Relaxed point defects in BaSc2Se4 (Pnma)

Each is one defect in a periodic cell, named by the atoms that it adds and removes. Nearby atoms may have rearranged, and its site needn't be the most stable one. Unless it was free, the lattice is the bulk crystal's, which may come from another functional.

One Sc vacancy (Ba12Sc23Se48, charge -2, atomic moments summing to 0.6 μB), relaxed in r2SCAN+rVV10:
83
Lattice="0 -11.9694 0 -12.4106 0 0 0 0 -14.4862" pbc="T T T"
Se -4.697 -10.974 -14.081
Se -4.707 -6.998 -14.128
Se -4.709 -2.977 -14.129
Se -1.037 -10.97 -13.422
Se -1.033 -6.99 -13.406
Se -1.034 -2.982 -13.407
Sc -7.187 -10.972 -13.077
Sc -7.168 -6.996 -13.064
Sc -7.17 -2.977 -13.063
Sc -11.664 -8.982 -12.939
Sc -11.671 -4.984 -12.92
Sc -11.664 -0.984 -12.94
Se -9.877 -10.972 -12.303
Se -9.873 -6.986 -12.323
Se -9.873 -2.987 -12.324
Ba -3.242 -4.989 -12.06
Ba -3.239 -8.978 -12.017
Ba -3.239 -0.999 -12.015
Se -6.534 -4.985 -11.359
Se -6.536 -8.995 -11.344
Se -6.534 -0.981 -11.346
Se -0.317 -8.977 -10.385
Se -0.33 -4.985 -10.392
Se -0.316 -0.994 -10.385
Ba -9.445 -8.976 -9.655
Ba -9.451 -4.984 -9.687
Ba -9.442 -0.993 -9.654
Se -3.64 -10.971 -9.384
Se -3.656 -6.953 -9.437
Se -3.659 -3.016 -9.433
Sc -5.458 -4.987 -8.786
Sc -5.429 -8.967 -8.716
Sc -0.984 -6.988 -8.666
Sc -0.985 -2.986 -8.669
Sc -5.433 -1 -8.715
Sc -0.947 -10.971 -8.648
Se -7.161 -10.963 -8.39
Se -7.249 -6.971 -8.35
Se -7.25 -2.997 -8.345
Se -10.895 -10.973 -7.564
Se -10.934 -6.966 -7.601
Se -10.937 -3.004 -7.599
Se -1.478 -8.971 -6.908
Se -1.498 -4.985 -6.914
Se -1.483 -1.001 -6.907
Se -5.196 -8.917 -6.16
Se -5.21 -4.988 -6.152
Se -5.185 -1.053 -6.159
Sc -11.381 -8.95 -5.778
Sc -11.421 -4.987 -5.816
Sc -11.383 -1.018 -5.778
Sc -6.984 -7.039 -5.681
Sc -6.987 -2.929 -5.68
Se -8.835 -8.861 -5.087
Se -8.759 -4.985 -5.085
Se -8.837 -1.117 -5.08
Ba -3.083 -10.967 -4.865
Ba -2.992 -6.976 -4.821
Ba -2.993 -2.994 -4.822
Se -12.117 -10.971 -4.122
Se -12.135 -6.951 -4.101
Se -12.137 -3.024 -4.103
Se -5.807 -10.977 -3.081
Se -5.881 -6.986 -3.108
Se -5.88 -3.001 -3.107
Ba -9.048 -10.971 -2.677
Ba -9.18 -6.974 -2.462
Ba -9.181 -3 -2.457
Se -2.526 -8.977 -2.173
Se -2.526 -0.997 -2.174
Se -2.548 -4.987 -2.133
Sc -0.727 -10.975 -1.6
Sc -0.743 -6.999 -1.573
Sc -0.743 -2.981 -1.573
Sc -5.222 -9.033 -1.433
Sc -5.234 -4.989 -1.417
Sc -5.221 -0.946 -1.433
Se -11.348 -8.996 -1.098
Se -11.382 -4.99 -1.072
Se -11.348 -0.981 -1.099
Se -7.705 -8.989 -0.347
Se -7.698 -4.99 -0.321
Se -7.704 -0.989 -0.349

One interstitial Se atom (Ba12Sc24Se49, charge -1, atomic moments summing to 0.6 μB), loosely relaxed in r2SCAN+rVV10:
85
Lattice="0 -11.9694 0 -12.4106 0 0 0 0 -14.4862" pbc="T T T"
Se -4.754 -10.938 -14.221
Se -4.752 -7.017 -14.221
Se -4.722 -2.994 -14.227
Se -1.021 -10.945 -13.445
Se -1.023 -7.007 -13.443
Se -1.043 -2.993 -13.425
Sc -7.234 -10.936 -13.132
Sc -7.233 -7.016 -13.132
Sc -11.662 -8.974 -12.958
Sc -7.125 -2.994 -12.998
Sc -11.67 -4.982 -12.935
Sc -11.669 -0.998 -12.934
Se -9.912 -10.962 -12.357
Se -9.912 -6.992 -12.357
Se -9.882 -2.993 -12.343
Ba -3.229 -5.089 -12.227
Ba -3.23 -0.902 -12.233
Ba -3.254 -8.979 -12.068
Se -6.534 -8.975 -11.403
Se -6.711 -5.156 -11.401
Se -6.715 -0.828 -11.401
Se -4.674 -2.991 -10.566
Se -0.319 -8.978 -10.404
Se -0.366 -4.955 -10.389
Se -0.365 -1.031 -10.391
Ba -9.418 -8.978 -9.707
Ba -9.47 -5.002 -9.695
Ba -9.471 -0.985 -9.693
Se -3.658 -11.004 -9.461
Se -3.66 -6.955 -9.458
Sc -5.426 -1.084 -8.85
Sc -5.459 -8.978 -8.845
Sc -5.426 -4.9 -8.847
Sc -0.974 -10.974 -8.696
Sc -0.976 -6.982 -8.694
Sc -0.88 -2.992 -8.581
Se -7.222 -10.98 -8.364
Se -7.222 -6.976 -8.366
Se -7.313 -2.993 -8.294
Se -3.496 -2.995 -8.266
Se -10.905 -10.957 -7.6
Se -10.905 -6.999 -7.603
Se -10.863 -2.995 -7.54
Se -1.493 -8.979 -6.932
Se -1.394 -5.065 -6.845
Se -1.395 -0.921 -6.846
Se -5.171 -8.979 -6.2
Se -5.22 -5.034 -6.131
Se -5.22 -0.954 -6.134
Sc -11.435 -8.978 -5.839
Sc -11.389 -5.008 -5.791
Sc -11.39 -0.981 -5.791
Sc -6.972 -10.961 -5.731
Sc -6.972 -6.996 -5.733
Sc -6.946 -2.994 -5.69
Se -8.762 -8.978 -5.089
Se -8.734 -4.994 -5.067
Se -8.735 -0.991 -5.066
Ba -2.97 -2.993 -4.861
Ba -2.98 -10.966 -4.829
Ba -2.979 -6.991 -4.83
Se -12.082 -10.959 -4.112
Se -12.081 -7 -4.111
Se -12.081 -2.995 -4.104
Se -5.9 -10.97 -3.18
Se -5.901 -6.989 -3.18
Se -5.889 -2.995 -3.171
Ba -9.177 -10.979 -2.465
Ba -9.177 -6.973 -2.467
Ba -9.168 -2.99 -2.442
Se -2.548 -8.978 -2.189
Se -2.548 -4.991 -2.182
Se -2.549 -0.995 -2.18
Sc -0.748 -10.973 -1.595
Sc -0.749 -6.99 -1.593
Sc -0.755 -2.996 -1.584
Sc -5.262 -8.977 -1.503
Sc -5.273 -4.992 -1.48
Sc -5.273 -0.997 -1.479
Se -11.375 -8.978 -1.115
Se -11.385 -4.989 -1.096
Se -11.384 -0.999 -1.095
Se -7.739 -8.976 -0.418
Se -7.711 -4.97 -0.365
Se -7.709 -1.018 -0.362

One interstitial Sc atom (Ba12Sc25Se48, charge +2, atomic moments summing to 0.7 μB), loosely relaxed in r2SCAN+rVV10:
85
Lattice="0 -11.9694 0 -12.4106 0 0 0 0 -14.4862" pbc="T T T"
Sc -2.765 -0.994 -14.458
Se -4.681 -11.074 -14.118
Se -4.676 -6.983 -14.139
Se -4.68 -2.891 -14.122
Se -1.133 -11.042 -13.481
Se -1.135 -2.918 -13.481
Se -1.058 -6.981 -13.418
Sc -7.133 -6.98 -13.057
Sc -7.22 -10.988 -13.012
Sc -7.219 -2.975 -13.013
Sc -11.67 -0.993 -12.951
Sc -11.676 -8.944 -12.926
Sc -11.677 -5.008 -12.925
Se -9.886 -6.979 -12.38
Se -9.908 -10.965 -12.345
Se -9.906 -2.996 -12.345
Ba -3.266 -8.997 -12.029
Ba -3.266 -4.975 -12.03
Ba -3.317 -1.004 -11.481
Se -6.53 -8.991 -11.346
Se -6.529 -4.968 -11.343
Se -6.565 -0.997 -11.292
Se -0.341 -9.007 -10.424
Se -0.341 -4.953 -10.424
Se -0.303 -0.997 -10.378
Ba -9.457 -8.974 -9.703
Ba -9.456 -4.991 -9.704
Ba -9.465 -0.995 -9.678
Se -3.683 -6.982 -9.42
Se -3.689 -10.929 -9.214
Se -3.69 -3.039 -9.209
Sc -5.49 -8.945 -8.774
Sc -5.492 -5.019 -8.771
Sc -0.984 -6.982 -8.722
Sc -5.555 -0.997 -8.659
Sc -0.93 -10.963 -8.647
Sc -0.931 -2.999 -8.646
Se -7.278 -10.955 -8.306
Se -7.284 -6.982 -8.319
Se -7.279 -3.007 -8.306
Se -10.897 -10.96 -7.583
Se -10.925 -6.982 -7.628
Se -10.896 -3.004 -7.583
Se -1.476 -8.946 -6.937
Se -1.477 -5.016 -6.937
Se -1.47 -0.996 -6.904
Se -5.217 -8.951 -6.144
Se -5.217 -5.013 -6.142
Se -5.225 -0.997 -6.083
Sc -11.427 -8.94 -5.836
Sc -11.427 -5.021 -5.835
Sc -11.413 -0.997 -5.834
Sc -7.009 -10.949 -5.668
Sc -6.995 -6.982 -5.672
Sc -7.008 -3.014 -5.669
Se -8.77 -8.963 -5.047
Se -8.771 -4.998 -5.046
Se -8.766 -0.996 -5.045
Ba -2.998 -10.923 -4.921
Ba -2.997 -3.038 -4.922
Ba -2.969 -6.983 -4.824
Se -12.079 -10.952 -4.158
Se -12.077 -3.012 -4.156
Se -12.079 -6.982 -4.1
Se -5.901 -10.918 -3.142
Se -5.864 -6.983 -3.108
Se -5.903 -3.048 -3.143
Se -2.469 -0.997 -2.455
Ba -9.168 -10.962 -2.418
Ba -9.135 -6.979 -2.391
Ba -9.169 -2.995 -2.418
Se -2.527 -8.989 -2.183
Se -2.528 -4.975 -2.185
Sc -0.644 -10.876 -1.703
Sc -0.648 -3.089 -1.702
Sc -0.758 -6.982 -1.579
Sc -5.419 -0.999 -1.514
Sc -5.202 -8.969 -1.431
Sc -5.202 -4.996 -1.43
Se -11.358 -8.96 -1.066
Se -11.356 -5.003 -1.068
Se -11.401 -0.997 -1.104
Se -7.643 -9.001 -0.304
Se -7.643 -4.961 -0.308
Se -7.766 -0.996 -0.297

Se in place of one Ba atom (Ba11Sc24Se49, charge -2), relaxed in r2SCAN+rVV10:
84
Lattice="0 -11.9694 0 -12.4106 0 0 0 0 -14.4862" pbc="T T T"
Se -4.793 -10.967 -14.113
Se -4.776 -6.946 -14.12
Se -4.793 -3.049 -14.108
Se -1.056 -10.969 -13.444
Se -1.024 -6.955 -13.39
Se -1.015 -3.034 -13.371
Sc -7.21 -6.974 -13.062
Sc -7.218 -3.009 -13.051
Sc -7.218 -10.97 -13.039
Sc -11.694 -8.987 -12.98
Sc -11.692 -0.978 -12.976
Sc -11.664 -4.994 -12.928
Se -9.902 -10.969 -12.341
Se -9.884 -6.992 -12.346
Se -9.889 -2.99 -12.342
Ba -3.244 -8.973 -12.106
Ba -3.244 -1.012 -12.122
Ba -3.253 -4.998 -12.047
Se -6.55 -8.97 -11.351
Se -6.549 -1.003 -11.354
Se -6.547 -4.993 -11.341
Se -0.322 -8.955 -10.438
Se -0.324 -4.999 -10.394
Se -0.319 -1.01 -10.446
Ba -9.447 -8.968 -9.726
Ba -9.429 -4.988 -9.742
Ba -9.447 -1.005 -9.727
Se -3.685 -10.973 -9.486
Se -3.689 -2.998 -9.451
Se -3.687 -6.983 -9.437
Sc -5.462 -8.992 -8.791
Sc -5.457 -4.986 -8.762
Sc -5.458 -0.984 -8.8
Sc -0.975 -10.972 -8.728
Sc -1.011 -6.979 -8.677
Sc -1.005 -3.008 -8.698
Se -7.254 -10.972 -8.332
Se -7.249 -6.976 -8.335
Se -7.247 -2.998 -8.336
Se -10.898 -10.971 -7.679
Se -10.904 -6.923 -7.65
Se -10.904 -3.047 -7.65
Se -1.461 -8.986 -7.002
Se -1.449 -1.005 -7.046
Se -1.536 -4.978 -6.872
Se -5.167 -8.995 -6.184
Se -5.16 -0.977 -6.191
Se -5.114 -4.982 -6.122
Sc -11.418 -8.881 -5.983
Sc -11.414 -1.082 -5.974
Sc -11.479 -4.982 -5.821
Sc -6.863 -10.973 -5.665
Sc -6.917 -6.99 -5.7
Sc -6.914 -2.978 -5.698
Se -8.757 -9.001 -5.094
Se -8.749 -4.987 -5.094
Se -8.747 -0.979 -5.1
Ba -2.938 -7.255 -4.735
Ba -2.915 -2.65 -4.697
Se -11.958 -10.958 -4.302
Se -1.892 -11.123 -4.162
Se -12.084 -7.01 -4.144
Se -12.081 -2.952 -4.138
Se -5.85 -10.982 -3.118
Se -5.908 -6.994 -3.137
Se -5.905 -2.982 -3.133
Ba -9.195 -6.999 -2.467
Ba -9.191 -2.977 -2.467
Ba -9.143 -10.978 -2.41
Se -2.55 -4.988 -2.223
Se -2.622 -8.797 -1.772
Sc -0.945 -10.984 -1.722
Se -2.643 -1.192 -1.656
Sc -0.764 -6.974 -1.544
Sc -0.769 -3.024 -1.521
Sc -5.27 -8.982 -1.416
Sc -5.244 -4.99 -1.44
Sc -5.281 -1 -1.4
Se -11.427 -9.019 -1.153
Se -11.434 -0.97 -1.153
Se -11.362 -4.99 -1.086
Se -7.731 -4.991 -0.361
Se -7.745 -8.971 -0.324
Se -7.751 -1.009 -0.313

Se in place of one Ba atom (Ba11Sc24Se49, charge -4), loosely relaxed in r2SCAN+rVV10:
84
Lattice="0 -11.9694 0 -12.4106 0 0 0 0 -14.4862" pbc="T T T"
Se -4.786 -10.985 -14.143
Se -4.792 -6.945 -14.124
Se -4.787 -3.046 -14.117
Se -1.035 -10.973 -13.528
Se -0.98 -6.92 -13.33
Se -0.995 -3.051 -13.343
Sc -7.22 -10.973 -13.068
Sc -7.214 -6.973 -13.069
Sc -7.217 -3.019 -13.061
Sc -11.693 -9.006 -13.006
Sc -11.696 -0.966 -13.012
Sc -11.634 -4.985 -12.895
Se -9.889 -10.975 -12.337
Se -9.865 -6.998 -12.323
Se -9.868 -2.983 -12.313
Ba -3.208 -8.98 -12.162
Ba -3.208 -1.004 -12.15
Ba -3.249 -4.997 -12.047
Se -6.54 -8.98 -11.376
Se -6.541 -1.002 -11.377
Se -6.55 -4.996 -11.345
Se -0.312 -8.96 -10.44
Se -0.312 -4.982 -10.361
Se -0.314 -1.016 -10.44
Ba -9.448 -8.964 -9.714
Ba -9.446 -4.993 -9.698
Ba -9.449 -1.018 -9.713
Se -3.671 -10.976 -9.519
Se -3.67 -6.997 -9.465
Se -3.67 -2.989 -9.463
Sc -5.45 -8.994 -8.823
Sc -5.425 -4.992 -8.763
Sc -5.452 -0.986 -8.826
Sc -0.96 -10.974 -8.715
Sc -0.973 -6.984 -8.636
Sc -0.977 -2.994 -8.633
Se -7.251 -10.976 -8.363
Se -7.231 -6.971 -8.368
Se -7.23 -3.013 -8.37
Se -10.874 -10.974 -7.678
Se -10.896 -6.959 -7.609
Se -10.895 -3.027 -7.613
Se -1.438 -9.013 -7
Se -1.444 -0.96 -6.993
Se -1.537 -4.989 -6.848
Se -5.174 -9.007 -6.237
Se -5.173 -0.977 -6.238
Se -5.062 -4.991 -6.137
Sc -11.405 -9 -5.872
Sc -11.401 -0.986 -5.88
Sc -11.475 -4.99 -5.821
Sc -6.884 -10.977 -5.666
Sc -6.872 -6.993 -5.731
Sc -6.878 -2.996 -5.733
Se -8.705 -8.959 -5.135
Se -8.721 -4.993 -5.107
Se -8.708 -1.027 -5.146
Ba -2.896 -7.503 -4.616
Ba -2.91 -2.49 -4.64
Se -11.82 -10.989 -4.229
Se -2.749 -10.854 -4.066
Se -12.062 -7.005 -4.116
Se -12.071 -2.975 -4.121
Se -6.094 -11.017 -3.09
Se -5.882 -7.012 -3.148
Se -5.889 -2.99 -3.148
Ba -9.178 -7.014 -2.484
Ba -9.182 -2.964 -2.49
Ba -9.235 -10.977 -2.43
Se -2.526 -4.983 -2.239
Sc -1.164 -10.943 -2.109
Se -2.611 -1.255 -1.626
Sc -5.245 -9.033 -1.475
Se -2.597 -8.679 -1.537
Sc -0.718 -6.934 -1.499
Sc -5.191 -4.998 -1.461
Sc -0.731 -3.029 -1.51
Sc -5.282 -0.998 -1.434
Se -11.435 -8.984 -1.158
Se -11.439 -0.993 -1.16
Se -11.306 -4.98 -1.048
Se -7.703 -4.992 -0.388
Se -7.723 -8.97 -0.34
Se -7.747 -1.024 -0.318

Se in place of one Ba atom (Ba11Sc24Se49, charge -1, atomic moments summing to 0.7 μB), loosely relaxed in r2SCAN+rVV10:
84
Lattice="0 -11.9694 0 -12.4106 0 0 0 0 -14.4862" pbc="T T T"
Se -4.747 -6.946 -14.154
Se -4.728 -2.967 -14.185
Se -4.77 -10.97 -14.149
Se -1.042 -10.95 -13.435
Se -1.029 -6.952 -13.401
Se -1.036 -2.999 -13.432
Sc -7.193 -6.958 -13.077
Sc -7.202 -2.994 -13.061
Sc -7.211 -10.944 -13.045
Sc -11.678 -0.979 -12.98
Sc -11.681 -8.959 -12.924
Sc -11.672 -4.983 -12.899
Se -9.893 -10.959 -12.337
Se -9.874 -6.969 -12.331
Se -9.882 -2.983 -12.338
Ba -3.25 -8.959 -12.094
Ba -3.25 -4.975 -12.064
Ba -3.247 -0.986 -12.065
Se -6.543 -8.953 -11.37
Se -6.531 -4.968 -11.368
Se -6.543 -0.991 -11.373
Se -0.328 -8.964 -10.405
Se -0.326 -4.981 -10.391
Se -0.32 -0.998 -10.434
Ba -9.446 -8.965 -9.704
Ba -9.439 -4.975 -9.708
Ba -9.452 -0.988 -9.709
Se -3.687 -10.959 -9.474
Se -3.682 -6.973 -9.449
Se -3.677 -2.987 -9.44
Sc -5.461 -8.977 -8.796
Sc -5.45 -4.977 -8.795
Sc -5.459 -0.98 -8.794
Sc -1.003 -10.978 -8.683
Sc -1.007 -6.995 -8.661
Sc -0.986 -2.973 -8.674
Se -7.247 -6.964 -8.369
Se -7.244 -2.99 -8.367
Se -7.251 -10.965 -8.348
Se -10.918 -10.957 -7.64
Se -10.919 -6.951 -7.626
Se -10.91 -3.007 -7.616
Se -1.488 -0.985 -6.982
Se -1.504 -9.006 -6.946
Se -1.518 -4.986 -6.894
Se -5.161 -8.993 -6.188
Se -5.139 -4.991 -6.16
Se -5.153 -0.973 -6.187
Sc -11.462 -8.926 -5.914
Sc -11.444 -1.005 -5.914
Sc -11.456 -4.986 -5.834
Sc -6.876 -10.97 -5.695
Sc -6.925 -7 -5.737
Sc -6.925 -2.963 -5.734
Se -8.752 -8.985 -5.122
Se -8.745 -4.979 -5.124
Se -8.744 -0.987 -5.122
Ba -2.951 -7.161 -4.786
Ba -2.963 -2.871 -4.822
Se -11.98 -10.95 -4.172
Se -12.076 -6.988 -4.126
Se -12.094 -2.97 -4.133
Se -2.199 -11.806 -3.691
Se -5.883 -6.982 -3.161
Se -5.906 -2.976 -3.159
Se -5.872 -10.962 -3.138
Ba -9.148 -10.964 -2.462
Ba -9.148 -6.983 -2.505
Ba -9.173 -2.975 -2.498
Se -2.523 -4.991 -2.209
Se -2.569 -8.825 -1.945
Se -2.678 -1.212 -1.788
Sc -0.817 -10.839 -1.623
Sc -0.744 -6.975 -1.561
Sc -0.651 -3.129 -1.574
Sc -5.234 -4.984 -1.472
Sc -5.263 -8.975 -1.439
Sc -5.424 -0.961 -1.429
Se -11.44 -0.973 -1.154
Se -11.365 -8.965 -1.099
Se -11.306 -5.016 -1.068
Se -7.7 -4.969 -0.376
Se -7.724 -8.955 -0.343
Se -7.801 -0.996 -0.311

Se in place of one Ba atom (Ba11Sc24Se49, charge -3, atomic moments summing to 0.6 μB), relaxed in r2SCAN+rVV10:
84
Lattice="0 -11.9694 0 -12.4106 0 0 0 0 -14.4862" pbc="T T T"
Se -4.797 -10.976 -14.119
Se -4.79 -6.938 -14.111
Se -4.787 -3.04 -14.114
Se -1.046 -10.975 -13.519
Se -1.001 -6.935 -13.357
Se -1.003 -3.04 -13.363
Sc -7.225 -10.975 -13.051
Sc -7.222 -6.965 -13.059
Sc -7.22 -3.012 -13.062
Sc -11.696 -9.004 -13.001
Sc -11.696 -0.968 -13.002
Sc -11.649 -4.986 -12.906
Se -9.9 -10.973 -12.333
Se -9.88 -6.995 -12.327
Se -9.878 -2.985 -12.328
Ba -3.22 -8.98 -12.138
Ba -3.221 -1.004 -12.134
Ba -3.247 -4.991 -12.044
Se -6.55 -8.972 -11.367
Se -6.55 -1.007 -11.367
Se -6.555 -4.987 -11.341
Se -0.313 -8.961 -10.442
Se -0.313 -4.989 -10.373
Se -0.314 -1.014 -10.44
Ba -9.45 -8.969 -9.713
Ba -9.445 -4.991 -9.701
Ba -9.451 -1.012 -9.715
Se -3.678 -10.976 -9.504
Se -3.676 -6.987 -9.454
Se -3.677 -2.994 -9.453
Sc -5.454 -8.99 -8.818
Sc -5.441 -4.99 -8.76
Sc -5.455 -0.989 -8.816
Sc -0.968 -10.974 -8.722
Sc -0.983 -6.982 -8.652
Sc -0.984 -2.999 -8.652
Se -7.24 -6.973 -8.353
Se -7.24 -3.006 -8.354
Se -7.249 -10.974 -8.346
Se -10.884 -10.976 -7.672
Se -10.9 -6.958 -7.611
Se -10.902 -3.024 -7.61
Se -1.446 -8.997 -7.014
Se -1.445 -0.98 -7.012
Se -1.538 -4.99 -6.855
Se -5.165 -8.997 -6.222
Se -5.163 -0.983 -6.221
Se -5.082 -4.99 -6.126
Sc -11.414 -8.979 -5.897
Sc -11.412 -1.003 -5.896
Sc -11.479 -4.992 -5.821
Sc -6.855 -10.975 -5.676
Sc -6.89 -6.989 -5.718
Sc -6.891 -2.992 -5.719
Se -8.71 -8.975 -5.121
Se -8.733 -4.989 -5.102
Se -8.71 -1.003 -5.123
Ba -2.911 -7.418 -4.66
Ba -2.912 -2.58 -4.671
Se -11.902 -10.977 -4.23
Se -2.438 -10.958 -4.189
Se -12.075 -7.016 -4.122
Se -12.074 -2.969 -4.126
Se -5.884 -10.975 -3.11
Se -5.893 -6.998 -3.139
Se -5.896 -2.984 -3.14
Ba -9.175 -10.974 -2.465
Ba -9.188 -7.005 -2.479
Ba -9.188 -2.97 -2.479
Se -2.535 -4.993 -2.227
Sc -1.047 -10.974 -1.954
Se -2.621 -1.22 -1.66
Se -2.623 -8.758 -1.639
Sc -0.743 -6.963 -1.514
Sc -5.213 -4.99 -1.452
Sc -0.745 -3.022 -1.521
Sc -5.283 -8.982 -1.411
Sc -5.282 -0.998 -1.413
Se -11.435 -9.014 -1.168
Se -11.437 -0.97 -1.167
Se -11.337 -4.989 -1.064
Se -7.716 -4.989 -0.379
Se -7.751 -8.973 -0.327
Se -7.752 -1.006 -0.327

Se in place of one Sc atom (Ba12Sc23Se49, charge -1), relaxed in r2SCAN+rVV10:
84
Lattice="0 -11.9694 0 -12.4106 0 0 0 0 -14.4862" pbc="T T T"
Se -4.569 -10.974 -14.329
Se -4.708 -6.977 -14.175
Se -4.71 -3.001 -14.176
Se -1.08 -10.971 -13.417
Se -1.055 -6.991 -13.392
Se -1.053 -2.983 -13.393
Sc -7.225 -6.96 -13.176
Sc -7.226 -3.02 -13.172
Sc -11.66 -9.039 -12.913
Sc -11.685 -4.987 -12.928
Sc -11.66 -0.929 -12.913
Se -9.962 -10.971 -12.284
Se -6.087 -10.971 -12.341
Se -9.899 -6.98 -12.335
Se -9.901 -2.995 -12.332
Ba -3.255 -4.99 -12.056
Ba -3.255 -8.985 -12.026
Ba -3.255 -0.997 -12.023
Se -6.542 -4.988 -11.38
Se -6.496 -8.679 -11.239
Se -6.492 -1.294 -11.239
Se -0.363 -8.97 -10.362
Se -0.335 -4.986 -10.372
Se -0.361 -1.005 -10.363
Ba -9.466 -8.992 -9.715
Ba -9.451 -4.99 -9.709
Ba -9.465 -0.985 -9.715
Se -3.644 -6.964 -9.371
Se -3.644 -3.016 -9.37
Se -3.656 -10.973 -9.344
Sc -5.471 -4.988 -8.835
Sc -0.966 -10.974 -8.655
Sc -5.42 -8.958 -8.745
Sc -0.968 -6.982 -8.663
Sc -0.969 -2.994 -8.662
Sc -5.42 -1.016 -8.747
Se -7.219 -10.973 -8.362
Se -7.249 -6.982 -8.328
Se -7.251 -2.993 -8.325
Se -10.909 -10.973 -7.579
Se -10.912 -6.987 -7.582
Se -10.912 -2.992 -7.583
Se -1.49 -8.976 -6.888
Se -1.49 -4.988 -6.895
Se -1.49 -1 -6.887
Se -5.172 -4.988 -6.193
Se -5.18 -8.975 -6.125
Se -5.18 -1.003 -6.127
Sc -11.436 -8.983 -5.806
Sc -11.445 -4.988 -5.82
Sc -11.436 -0.995 -5.808
Sc -6.986 -10.973 -5.681
Sc -6.963 -6.974 -5.691
Sc -6.961 -3.003 -5.691
Se -8.75 -8.979 -5.075
Se -8.755 -4.988 -5.101
Se -8.75 -0.996 -5.076
Ba -2.968 -10.973 -4.799
Ba -2.967 -6.977 -4.81
Ba -2.967 -2.999 -4.809
Se -12.073 -10.975 -4.1
Se -12.101 -6.985 -4.111
Se -12.1 -2.993 -4.111
Se -5.908 -10.974 -3.175
Se -5.883 -6.933 -3.184
Se -5.884 -3.049 -3.181
Ba -9.192 -6.99 -2.452
Ba -9.19 -2.984 -2.454
Ba -9.129 -10.971 -2.318
Se -2.566 -8.977 -2.177
Se -2.536 -4.989 -2.184
Se -2.565 -1 -2.178
Sc -0.766 -10.976 -1.569
Sc -5.344 -8.909 -1.482
Sc -0.764 -7 -1.544
Sc -0.762 -2.985 -1.543
Sc -5.342 -1.068 -1.483
Sc -5.206 -4.99 -1.438
Se -11.401 -8.98 -1.082
Se -11.395 -4.99 -1.083
Se -11.401 -0.998 -1.083
Se -7.691 -8.92 -0.366
Se -7.709 -4.987 -0.408
Se -7.69 -1.059 -0.364

Se in place of one Sc atom (Ba12Sc23Se49, charge -3), loosely relaxed in r2SCAN+rVV10:
84
Lattice="0 -11.9694 0 -12.4106 0 0 0 0 -14.4862" pbc="T T T"
Se -4.67 -10.98 -14.071
Se -4.672 -6.996 -14.133
Se -4.67 -2.999 -14.129
Se -1.027 -10.968 -13.419
Se -1.027 -6.98 -13.408
Se -1.017 -2.982 -13.425
Sc -7.128 -7.004 -13.05
Sc -7.138 -10.978 -13.025
Sc -7.118 -2.986 -13.047
Sc -11.662 -8.971 -12.917
Sc -11.662 -4.979 -12.906
Sc -11.66 -0.985 -12.928
Se -9.858 -10.965 -12.324
Se -9.859 -6.973 -12.331
Se -9.854 -2.988 -12.342
Ba -3.233 -8.977 -12.021
Ba -3.219 -4.984 -12.046
Ba -3.231 -1.009 -12.022
Se -6.496 -8.95 -11.37
Se -6.5 -1.033 -11.358
Se -6.512 -4.989 -11.348
Se -0.326 -8.943 -10.406
Se -0.316 -4.961 -10.393
Se -0.315 -0.99 -10.403
Ba -9.389 -8.946 -9.683
Ba -9.435 -4.969 -9.673
Ba -9.396 -0.967 -9.677
Se -3.66 -10.975 -9.421
Se -3.653 -6.973 -9.448
Se -3.644 -2.989 -9.428
Sc -5.425 -4.986 -8.823
Sc -1.021 -10.967 -8.693
Sc -5.476 -9.026 -8.713
Sc -0.989 -6.966 -8.68
Sc -0.967 -2.95 -8.654
Sc -5.477 -0.951 -8.704
Se -7.191 -10.962 -8.486
Se -7.225 -6.954 -8.338
Se -7.213 -3.022 -8.337
Se -11.002 -10.869 -7.742
Se -10.94 -6.93 -7.619
Se -10.913 -2.949 -7.616
Se -1.504 -8.952 -6.931
Se -1.448 -4.965 -6.904
Se -1.39 -0.96 -6.883
Se -5.066 -5.061 -6.195
Se -5.165 -8.926 -6.148
Se -5.144 -1.096 -6.143
Sc -11.428 -8.918 -5.828
Sc -11.38 -4.924 -5.804
Sc -11.177 -0.793 -5.809
Sc -6.891 -7.034 -5.686
Sc -6.751 -3.1 -5.697
Se -8.684 -11.375 -5.452
Se -8.895 -8.673 -5.104
Se -8.7 -5.024 -5.041
Se -8.848 -1.757 -5.02
Ba -3.102 -10.983 -4.872
Ba -2.947 -7.001 -4.811
Ba -2.913 -2.982 -4.828
Se -12.167 -10.901 -4.11
Se -12.114 -6.922 -4.103
Se -12.083 -2.954 -4.099
Se -5.847 -6.994 -3.1
Se -5.814 -3.021 -3.094
Se -5.809 -10.988 -3.046
Ba -9.089 -10.98 -2.484
Ba -9.154 -6.984 -2.425
Ba -9.148 -3.068 -2.262
Se -2.52 -8.979 -2.159
Se -2.513 -4.989 -2.152
Se -2.512 -0.997 -2.166
Sc -0.733 -10.969 -1.603
Sc -0.734 -6.999 -1.575
Sc -0.717 -2.986 -1.61
Sc -5.209 -9.047 -1.425
Sc -5.187 -5.001 -1.418
Sc -5.195 -0.952 -1.428
Se -11.352 -8.983 -1.078
Se -11.375 -5.01 -1.058
Se -11.347 -0.982 -1.085
Se -7.676 -8.987 -0.318
Se -7.641 -5.018 -0.302
Se -7.665 -0.997 -0.319
